Relaxed structures: P-4m2 AlInAs2(100) [zincblende (110)] on R-3c Ba3W2O9(01-12)

3 cells of AlInAs2(100) on 1 of Ba3W2O9(01-12), with [011] along [01-1-1]; the film is strained by +3.2% and −0.7% in the plane and −0.8% along its normal. The learned potential PET-MAD placed the film on the substrate, for up to three pairs of terminations. DFT then relaxed up to 6 Å on each side of the interface, with the rest of the substrate held and the rest of the film rigid, and the same atoms of each slab alone.

The interface (18 Al, 36 As, 24 Ba, 18 In, 72 O and 16 W atoms), relaxed in r2SCAN+rVV10:
184
Lattice="7.4355 0 0 0 10.1004 0 0 0 60.48" pbc="T T F"
O 0.381 1.061 7.22
O 4.097 3.995 7.218
O 5.286 6.638 8.025
O 1.572 8.513 8.024
Ba 5.264 1.65 8.216
Ba 1.543 3.405 8.215
W 0.996 0.012 8.549
W 4.714 5.038 8.55
O 2.638 0.845 8.811
O 6.358 4.207 8.811
O 2.86 5.703 9.006
O 6.577 9.451 9.004
Ba 0.081 6.855 9.78
Ba 3.799 8.298 9.779
O 0.157 1.526 9.874
O 3.875 3.525 9.871
O 4.876 5.76 10.55
O 1.159 9.39 10.55
O 5.101 0.82 10.725
O 1.382 4.233 10.723
W 6.721 0.026 10.979
W 3.002 5.028 10.979
O 2.516 6.691 11.536
O 6.231 8.463 11.533
Ba 2.436 1.629 11.583
Ba 6.155 3.424 11.583
O 7.344 0.786 12.494
O 3.624 4.264 12.493
O 7.287 5.863 12.633
O 3.57 9.287 12.633
O 4.693 1.64 13.521
O 0.975 3.41 13.521
Ba 4.75 6.717 13.481
Ba 1.032 8.433 13.481
W 4.206 0 14.124
W 0.488 5.05 14.124
O 2.079 5.877 14.395
O 5.797 9.274 14.395
O 2.296 0.737 14.481
O 6.014 4.313 14.481
Ba 7.015 1.716 15.273
Ba 3.297 3.334 15.273
O 7.015 6.524 15.273
O 3.297 8.627 15.273
O 4.298 0.737 16.065
O 0.58 4.313 16.065
O 4.515 5.877 16.151
O 0.797 9.274 16.151
W 2.388 0 16.421
W 6.106 5.05 16.421
O 1.901 1.64 17.024
O 5.619 3.41 17.024
Ba 1.844 6.717 17.064
Ba 5.562 8.433 17.064
O 6.742 5.863 17.913
O 3.025 9.287 17.913
O 6.712 0.813 18.06
O 2.994 4.237 18.06
Ba 4.175 1.667 18.908
Ba 0.457 3.383 18.908
O 4.117 6.69 18.948
O 0.4 8.461 18.948
W 7.348 0 19.551
W 3.63 5.05 19.551
O 1.504 0.827 19.822
O 5.222 4.223 19.822
O 1.721 5.787 19.908
O 5.439 9.364 19.908
O 6.439 1.474 20.7
O 2.722 3.576 20.7
Ba 6.439 6.766 20.7
Ba 2.722 8.384 20.7
O 3.723 5.787 21.492
O 0.005 9.364 21.492
O 3.94 0.827 21.577
O 0.222 4.223 21.577
W 5.531 0 21.848
W 1.813 5.05 21.848
Ba 1.269 1.667 22.491
Ba 4.986 3.383 22.491
O 1.326 6.69 22.451
O 5.044 8.461 22.451
O 6.155 0.825 23.332
O 2.454 4.242 23.339
O 6.114 5.844 23.52
O 2.425 9.211 23.484
O 3.518 1.631 24.35
Ba 3.593 6.693 24.384
Ba 7.293 8.445 24.356
O 7.239 3.433 24.478
W 2.994 0.007 24.944
W 6.759 5.098 25.034
O 1.126 0.661 25.219
O 4.593 9.281 25.235
O 0.951 5.866 25.289
O 4.886 4.306 25.48
Ba 5.846 1.767 26.127
Ba 2.207 3.321 26.159
O 5.891 6.561 26.151
O 2.098 8.613 26.225
O 3.07 0.713 26.897
O 6.887 4.415 27.009
O 7.054 9.291 26.99
O 3.485 5.878 27.112
W 1.205 0.039 27.29
O 0.604 1.681 27.547
W 5.066 5.01 27.454
Ba 4.437 8.458 27.721
O 4.444 3.457 28.003
Ba 0.814 6.66 27.957
O 5.724 6.016 28.914
O 1.532 9.527 29.009
As 0.746 2.568 30.283
As 3.027 5.934 30.423
As 5.883 9.16 30.399
Al 0.746 0.066 30.575
Al 5.398 6.679 30.629
Al 2.831 3.564 30.98
In 6.942 3.295 32.48
In 4.484 10.002 32.464
As 4.383 2.543 32.563
As 6.734 5.903 32.552
In 1.814 6.735 32.586
As 1.915 9.34 32.571
As 0.819 2.445 34.601
Al 3.178 3.321 34.61
As 3.259 5.801 34.589
Al 5.613 6.701 34.61
As 5.791 9.176 34.596
Al 0.709 10.08 34.604
As 4.317 2.564 36.656
In 6.867 3.309 36.658
As 6.795 5.931 36.656
In 1.91 6.676 36.658
As 1.838 9.297 36.656
In 4.389 10.043 36.658
As 0.816 2.419 38.711
Al 3.16 3.321 38.709
As 3.294 5.785 38.711
Al 5.638 6.688 38.709
As 5.773 9.152 38.711
Al 0.681 10.055 38.709
As 4.317 2.564 40.761
In 6.867 3.309 40.764
As 6.795 5.931 40.761
In 1.91 6.676 40.764
As 1.838 9.297 40.761
In 4.389 10.043 40.764
As 0.816 2.419 42.816
Al 3.16 3.321 42.814
As 3.294 5.785 42.816
Al 5.638 6.688 42.814
As 5.773 9.152 42.816
Al 0.681 10.055 42.814
As 4.317 2.564 44.866
In 6.867 3.309 44.869
As 6.795 5.931 44.866
In 1.91 6.676 44.869
As 1.838 9.297 44.866
In 4.389 10.043 44.869
As 0.816 2.419 46.921
Al 3.16 3.321 46.919
As 3.294 5.785 46.921
Al 5.638 6.688 46.919
As 5.773 9.152 46.921
Al 0.681 10.055 46.919
In 6.851 3.31 48.947
In 1.894 6.677 48.947
In 4.373 10.044 48.947
As 4.291 2.571 48.983
As 6.769 5.938 48.983
As 1.812 9.305 48.983
As 0.821 2.431 51.031
As 3.299 5.798 51.031
As 5.778 9.165 51.031
Al 3.167 3.335 51.086
Al 5.645 6.701 51.086
Al 0.688 10.068 51.086
In 4.02 0.185 52.584
In 6.498 3.551 52.584
In 1.542 6.918 52.584
As 4.154 2.676 53.239
As 6.632 6.043 53.239
As 1.675 9.41 53.239

The strained slab of P-4m2 AlInAs2(100) [zincblende (110)] alone (18 Al, 36 As and 18 In atoms), relaxed in r2SCAN+rVV10:
72
Lattice="7.4355 0 0 0 10.1004 0 0 0 36" pbc="T T F"
As 0.681 2.511 6.481
As 3.16 5.878 6.482
As 5.638 9.245 6.481
Al 0.316 0.199 7.232
Al 2.795 3.566 7.232
Al 5.274 6.933 7.232
In 6.856 3.298 8.686
In 1.899 6.664 8.686
In 4.378 10.031 8.686
As 4.306 2.548 8.855
As 6.784 5.915 8.855
As 1.827 9.282 8.855
As 0.752 2.443 10.83
As 3.23 5.81 10.83
As 5.709 9.177 10.83
Al 3.115 3.331 10.889
Al 5.594 6.697 10.889
Al 0.637 10.064 10.889
As 4.278 2.561 12.917
In 6.829 3.307 12.919
As 6.757 5.928 12.917
In 1.872 6.674 12.919
As 1.8 9.295 12.917
In 4.35 10.04 12.919
As 0.777 2.416 14.971
Al 3.121 3.318 14.969
As 3.255 5.783 14.971
Al 5.6 6.685 14.969
As 5.734 9.15 14.971
Al 0.643 10.052 14.969
As 4.278 2.561 17.022
In 6.829 3.307 17.024
As 6.757 5.928 17.022
In 1.872 6.674 17.024
As 1.8 9.295 17.022
In 4.35 10.04 17.024
As 0.777 2.416 19.076
Al 3.121 3.318 19.075
As 3.255 5.783 19.076
Al 5.6 6.685 19.075
As 5.734 9.15 19.076
Al 0.643 10.052 19.075
As 4.278 2.561 21.127
In 6.829 3.307 21.129
As 6.757 5.928 21.127
In 1.872 6.674 21.129
As 1.8 9.295 21.127
In 4.35 10.04 21.129
As 0.777 2.416 23.181
Al 3.121 3.318 23.18
As 3.255 5.783 23.181
Al 5.6 6.685 23.18
As 5.734 9.15 23.181
Al 0.643 10.052 23.18
As 4.252 2.569 25.243
In 6.813 3.308 25.208
As 6.731 5.936 25.243
In 1.856 6.674 25.208
As 1.774 9.303 25.243
In 4.334 10.041 25.208
As 0.782 2.429 27.292
Al 3.128 3.332 27.346
As 3.261 5.795 27.292
Al 5.606 6.699 27.346
As 5.739 9.162 27.292
Al 0.649 10.066 27.346
In 3.981 0.182 28.844
In 6.46 3.549 28.844
In 1.503 6.916 28.844
As 4.115 2.674 29.5
As 6.593 6.041 29.5
As 1.636 9.408 29.5

The interface (18 Al, 36 As, 24 Ba, 18 In, 72 O and 16 W atoms), relaxed in r2SCAN+rVV10:
184
Lattice="7.4355 0 0 0 10.1004 0 0 0 60.48" pbc="T T F"
O 0.381 1.061 7.12
O 4.097 3.995 7.117
O 5.286 6.638 7.924
O 1.572 8.513 7.923
Ba 5.264 1.65 8.116
Ba 1.543 3.405 8.114
W 0.996 0.012 8.449
W 4.714 5.038 8.45
O 2.638 0.845 8.711
O 6.358 4.207 8.71
O 2.86 5.703 8.906
O 6.577 9.451 8.904
Ba 0.081 6.855 9.679
Ba 3.799 8.298 9.678
O 0.157 1.526 9.774
O 3.875 3.525 9.771
O 4.876 5.76 10.45
O 1.159 9.39 10.45
O 5.101 0.82 10.624
O 1.382 4.233 10.622
W 6.721 0.026 10.879
W 3.002 5.028 10.878
O 2.516 6.691 11.435
O 6.231 8.463 11.432
Ba 2.436 1.629 11.482
Ba 6.155 3.424 11.483
O 7.344 0.786 12.393
O 3.624 4.264 12.393
O 7.287 5.863 12.533
O 3.57 9.287 12.533
O 4.693 1.64 13.421
O 0.975 3.41 13.421
Ba 4.75 6.717 13.381
Ba 1.032 8.433 13.381
W 4.206 0 14.024
W 0.488 5.05 14.024
O 2.079 5.877 14.295
O 5.797 9.274 14.295
O 2.296 0.737 14.381
O 6.014 4.313 14.381
Ba 7.015 1.716 15.172
Ba 3.297 3.334 15.172
O 7.015 6.524 15.172
O 3.297 8.627 15.172
O 4.298 0.737 15.964
O 0.58 4.313 15.964
O 4.515 5.877 16.05
O 0.797 9.274 16.05
W 2.388 0 16.321
W 6.106 5.05 16.321
O 1.901 1.64 16.924
O 5.619 3.41 16.924
Ba 1.844 6.717 16.964
Ba 5.562 8.433 16.964
O 6.742 5.863 17.812
O 3.025 9.287 17.812
O 6.712 0.813 17.959
O 2.994 4.237 17.959
Ba 4.175 1.667 18.808
Ba 0.457 3.383 18.808
O 4.117 6.69 18.848
O 0.4 8.461 18.848
W 7.348 0 19.451
W 3.63 5.05 19.451
O 1.504 0.827 19.721
O 5.222 4.223 19.721
O 1.721 5.787 19.807
O 5.439 9.364 19.807
O 6.439 1.474 20.599
O 2.722 3.576 20.599
Ba 6.439 6.766 20.599
Ba 2.722 8.384 20.599
O 3.723 5.787 21.391
O 0.005 9.364 21.391
O 3.94 0.827 21.477
O 0.222 4.223 21.477
W 5.531 0 21.748
W 1.813 5.05 21.748
Ba 1.269 1.667 22.391
Ba 4.986 3.383 22.391
O 1.326 6.69 22.351
O 5.044 8.461 22.351
O 6.159 0.819 23.235
O 2.45 4.238 23.24
O 6.089 5.812 23.406
O 2.427 9.24 23.381
O 3.533 1.641 24.252
Ba 3.592 6.705 24.284
Ba 7.293 8.463 24.263
O 7.203 3.426 24.388
W 3.017 0.012 24.848
W 6.743 5.106 24.937
O 1.139 0.697 25.149
O 4.613 9.289 25.146
O 0.944 5.856 25.168
O 4.847 4.305 25.425
Ba 2.2 3.313 26.02
O 5.886 6.583 25.993
Ba 5.871 1.781 26.053
O 2.122 8.625 26.086
O 3.105 0.738 26.79
O 6.865 4.417 26.904
O 7.074 9.297 26.931
O 3.453 5.925 27.032
W 1.239 0.047 27.204
W 5.041 5.048 27.364
O 0.64 1.682 27.548
Ba 4.432 8.486 27.678
Ba 0.821 6.691 27.794
O 4.407 3.557 28.08
O 5.736 6.128 28.686
O 1.705 9.414 28.805
As 0.712 2.819 30.322
As 3.032 6.216 30.477
As 5.771 9.502 30.455
In 0.814 0.236 30.709
In 3.117 3.639 30.799
In 5.505 6.92 30.851
Al 4.678 0.09 32.526
As 4.803 2.575 32.485
Al 7.183 3.438 32.496
As 7.186 5.915 32.56
Al 2.079 6.865 32.599
As 2.317 9.325 32.573
In 0.891 0.1 34.613
As 0.816 2.716 34.616
In 3.384 3.434 34.58
As 3.259 6.061 34.624
In 5.809 6.822 34.627
As 5.774 9.448 34.623
Al 4.602 0.105 36.664
As 4.736 2.569 36.666
Al 7.08 3.472 36.664
As 7.214 5.936 36.666
Al 2.123 6.838 36.664
As 2.257 9.303 36.666
In 0.874 0.093 38.719
As 0.802 2.714 38.717
In 3.352 3.46 38.719
As 3.28 6.081 38.717
In 5.831 6.827 38.719
As 5.759 9.448 38.717
Al 4.602 0.105 40.769
As 4.736 2.569 40.771
Al 7.08 3.472 40.769
As 7.214 5.936 40.771
Al 2.123 6.838 40.769
As 2.257 9.303 40.771
In 0.874 0.093 42.824
As 0.802 2.714 42.822
In 3.352 3.46 42.824
As 3.28 6.081 42.822
In 5.831 6.827 42.824
As 5.759 9.448 42.822
Al 4.602 0.105 44.874
As 4.736 2.569 44.876
Al 7.08 3.472 44.874
As 7.214 5.936 44.876
Al 2.123 6.838 44.874
As 2.257 9.303 44.876
In 0.874 0.093 46.929
As 0.802 2.714 46.927
In 3.352 3.46 46.929
As 3.28 6.081 46.927
In 5.831 6.827 46.929
As 5.759 9.448 46.927
Al 4.593 0.12 48.955
As 4.719 2.593 49.008
Al 7.071 3.487 48.955
As 7.197 5.96 49.008
Al 2.114 6.854 48.955
As 2.24 9.327 49.008
As 0.829 2.704 50.982
As 3.308 6.071 50.982
As 5.786 9.438 50.982
In 0.901 0.087 51.149
In 3.379 3.453 51.149
In 5.858 6.82 51.149
Al 4.287 0.347 52.611
Al 6.766 3.714 52.611
Al 1.809 7.081 52.611
As 4.65 2.661 53.346
As 7.128 6.028 53.346
As 2.171 9.395 53.346

The strained slab of P-4m2 AlInAs2(100) [zincblende (110)] alone (18 Al, 36 As and 18 In atoms), relaxed in r2SCAN+rVV10:
72
Lattice="7.4355 0 0 0 10.1004 0 0 0 38.4" pbc="T T F"
As 0.623 2.8 7.698
As 3.102 6.168 7.698
As 5.58 9.535 7.698
In 0.493 0.308 8.34
In 2.972 3.676 8.34
In 5.45 7.043 8.34
Al 4.599 0.089 9.854
As 4.722 2.561 9.899
Al 7.077 3.455 9.854
As 7.2 5.927 9.9
Al 2.12 6.822 9.853
As 2.244 9.295 9.9
In 0.843 0.07 11.983
As 0.76 2.697 11.959
In 3.322 3.437 11.983
As 3.237 6.064 11.958
In 5.8 6.803 11.983
As 5.716 9.43 11.959
Al 4.579 0.086 14.019
As 4.713 2.55 14.021
Al 7.057 3.452 14.019
As 7.192 5.917 14.021
Al 2.1 6.819 14.019
As 2.235 9.284 14.021
In 0.851 0.074 16.074
As 0.779 2.695 16.072
In 3.329 3.441 16.074
As 3.257 6.062 16.072
In 5.808 6.808 16.074
As 5.736 9.429 16.072
Al 4.579 0.086 18.125
As 4.713 2.55 18.126
Al 7.057 3.452 18.125
As 7.192 5.917 18.126
Al 2.1 6.819 18.125
As 2.235 9.284 18.126
In 0.851 0.074 20.179
As 0.779 2.695 20.177
In 3.329 3.441 20.179
As 3.257 6.062 20.177
In 5.808 6.808 20.179
As 5.736 9.429 20.177
Al 4.579 0.086 22.23
As 4.713 2.55 22.231
Al 7.057 3.452 22.23
As 7.192 5.917 22.231
Al 2.1 6.819 22.23
As 2.235 9.284 22.231
In 0.851 0.074 24.284
As 0.779 2.695 24.282
In 3.329 3.441 24.284
As 3.257 6.062 24.282
In 5.808 6.808 24.284
As 5.736 9.429 24.282
Al 4.57 0.101 26.31
Al 7.048 3.468 26.31
Al 2.091 6.835 26.31
As 4.696 2.574 26.363
As 7.175 5.941 26.363
As 2.218 9.307 26.363
As 0.806 2.685 28.337
As 3.285 6.052 28.337
As 5.763 9.418 28.337
In 0.878 0.067 28.504
In 3.357 3.434 28.504
In 5.835 6.801 28.504
Al 4.264 0.328 29.966
Al 6.743 3.695 29.966
Al 1.786 7.062 29.966
As 4.627 2.642 30.701
As 7.106 6.009 30.701
As 2.149 9.375 30.701
